Relaxed crystal structures

TlHCO2 (Cmcm), relaxed in r2SCAN:
{"group": "Cmcm", "cell": {"a": 6.163, "b": 6.907, "c": 7.139}, "sites": [["Tl", "4a", 0, 0, 0], ["H", "4c", 0, 0.4332, 0.25], ["C", "4c", 0, 0.5938, 0.25], ["O", "8g", 0.1812, 0.678, 0.25]]}

TlHCO2 (Cmcm), relaxed in r2SCAN:
{"group": "Cmcm", "cell": {"a": 6.725, "b": 7.237, "c": 7.866}, "sites": [["Tl", "4c", 0, 0.1624, 0.25], ["H", "4c", 0, 0.5889, 0.25], ["C", "4c", 0, 0.743, 0.25], ["O", "8f", 0, 0.8224, 0.1083]]}

Cd(HCO2)2 (Imm2), relaxed in r2SCAN:
{"group": "Imm2", "cell": {"a": 9.797, "b": 3.403, "c": 6.634}, "sites": [["Cd", "2a", 0, 0, 0], ["O", "4c", 0.1474, 0, 0.2613], ["C", "4c", 0.273, 0, 0.237], ["O", "4c", 0.3573, 0, 0.3846], ["H", "4c", 0.3163, 0, 0.0839]]}

BiO(HCO2) (P21/m), relaxed in r2SCAN:
{"group": "P2_1/m", "cell": {"a": 4.093, "b": 3.628, "c": 10.316, "beta": 71.62}, "sites": [["Bi", "2e", 0.1637, 0.25, 0.1291], ["O", "2e", 0.7408, 0.25, 0.0065], ["O", "2e", 0.4722, 0.25, 0.7785], ["C", "2e", 0.4722, 0.25, 0.6529], ["O", "2e", 0.2023, 0.25, 0.6237], ["H", "2e", 0.7224, 0.25, 0.5727]]}

Zn(HCO2)2 (Imm2), relaxed in r2SCAN:
{"group": "Imm2", "cell": {"a": 9.185, "b": 3.134, "c": 6.576}, "sites": [["Zn", "2a", 0, 0, 0], ["O", "4c", 0.1422, 0, 0.2393], ["C", "4c", 0.2769, 0, 0.2264], ["O", "4c", 0.3588, 0, 0.3839], ["H", "4c", 0.3298, 0, 0.0762]]}

ScO(HCO2) (Pmm2), relaxed in r2SCAN:
{"group": "Pmm2", "cell": {"a": 3.48, "b": 5.163, "c": 3.865}, "sites": [["Sc", "1a", 0, 0, 0], ["O", "1a", 0, 0, 0.4963], ["O", "2h", 0.5, 0.2871, -0.0088], ["C", "1d", 0.5, 0.5, 0.153], ["H", "1d", 0.5, 0.5, 0.4371]]}

Pb(HCO2)2 (Fmm2), relaxed in r2SCAN:
{"group": "Fmm2", "cell": {"a": 7.202, "b": 9.984, "c": 7.524}, "sites": [["Pb", "4a", 0, 0, 0], ["O", "16e", 0.3052, 0.146, 0.3293], ["C", "8b", 0.25, 0.25, 0.4082], ["H", "8b", 0.25, 0.25, 0.5547]]}

Pb(HCO2)2 (Imm2), relaxed in r2SCAN:
{"group": "Imm2", "cell": {"a": 10.37, "b": 4.651, "c": 4.536}, "sites": [["Pb", "2a", 0, 0, 0], ["O", "4c", 0.1425, 0, 0.4252], ["C", "4c", 0.2584, 0, 0.3374], ["O", "4c", 0.3551, 0, 0.5031], ["H", "4c", 0.2762, 0, 0.098]]}
